Relaxed structures: CdGa4Se7

In CdGa4Se7, every Ga atom was replaced by Al, Sc or In. Each began in the structure of CdGa4Se7, and the atoms and the lattice relaxed within its symmetry.

CdAl4Se7 (C2/c), relaxed in PBEsol (GPAW):
{"group": "C2/c", "cell": {"a": 16.457, "b": 11.213, "c": 6.93, "beta": 102.83}, "sites": [["Al", "8f", 0.1248, 0.4368, 0.7512], ["Al", "8f", 0.1578, 0.0834, 0.826], ["Cd", "4e", 0, 0.2142, 0.25], ["Se", "4e", 0, 0.4548, 0.25], ["Se", "8f", 0.1148, 0.245, 0.605], ["Se", "8f", 0.1242, 0.0972, 0.1441], ["Se", "8f", 0.19, 0.4056, 0.098]]}

CdIn4Se7 (C2/c), unstable to distortion according to a learned potential, relaxed in PBEsol (GPAW):
{"group": "C2/c", "cell": {"a": 17.145, "b": 11.58, "c": 7.38, "beta": 102.31}, "sites": [["Cd", "4e", 0, 0.2102, 0.75], ["In", "8f", 0.1253, 0.4376, 0.2407], ["In", "8f", 0.1496, 0.0831, 0.3542], ["Se", "4e", 0, 0.4403, 0.75], ["Se", "8f", 0.0995, 0.2354, 0.1044], ["Se", "8f", 0.1329, 0.1172, 0.6923], ["Se", "8f", 0.1923, 0.3963, 0.5879]]}

CdIn4Se7 (C2/c), held on the lattice of CdGa4Se7, relaxed in r2SCAN (VASP):
{"group": "C2/c", "cell": {"a": 16.576, "b": 11.266, "c": 6.975, "beta": 101.65}, "sites": [["Cd", "4e", 0, 0.2082, 0.75], ["In", "8f", 0.1278, 0.4346, 0.2674], ["In", "8f", 0.1491, 0.0842, 0.3726], ["Se", "4e", 0, 0.4397, 0.75], ["Se", "8f", 0.0876, 0.2351, 0.1224], ["Se", "8f", 0.1424, 0.1225, 0.7271], ["Se", "8f", 0.1947, 0.388, 0.6245]]}

CdIn4Se7 (C2/c), held on the lattice of CdGa4Se7, relaxed in PBEsol (GPAW):
{"group": "C2/c", "cell": {"a": 16.559, "b": 11.174, "c": 6.92, "beta": 101.55}, "sites": [["Cd", "4e", 0, 0.2027, 0.75], ["In", "8f", 0.1265, 0.4338, 0.2642], ["In", "8f", 0.1509, 0.083, 0.383], ["Se", "4e", 0, 0.4359, 0.75], ["Se", "8f", 0.0855, 0.231, 0.1251], ["Se", "8f", 0.1457, 0.1273, 0.7411], ["Se", "8f", 0.1937, 0.3861, 0.624]]}
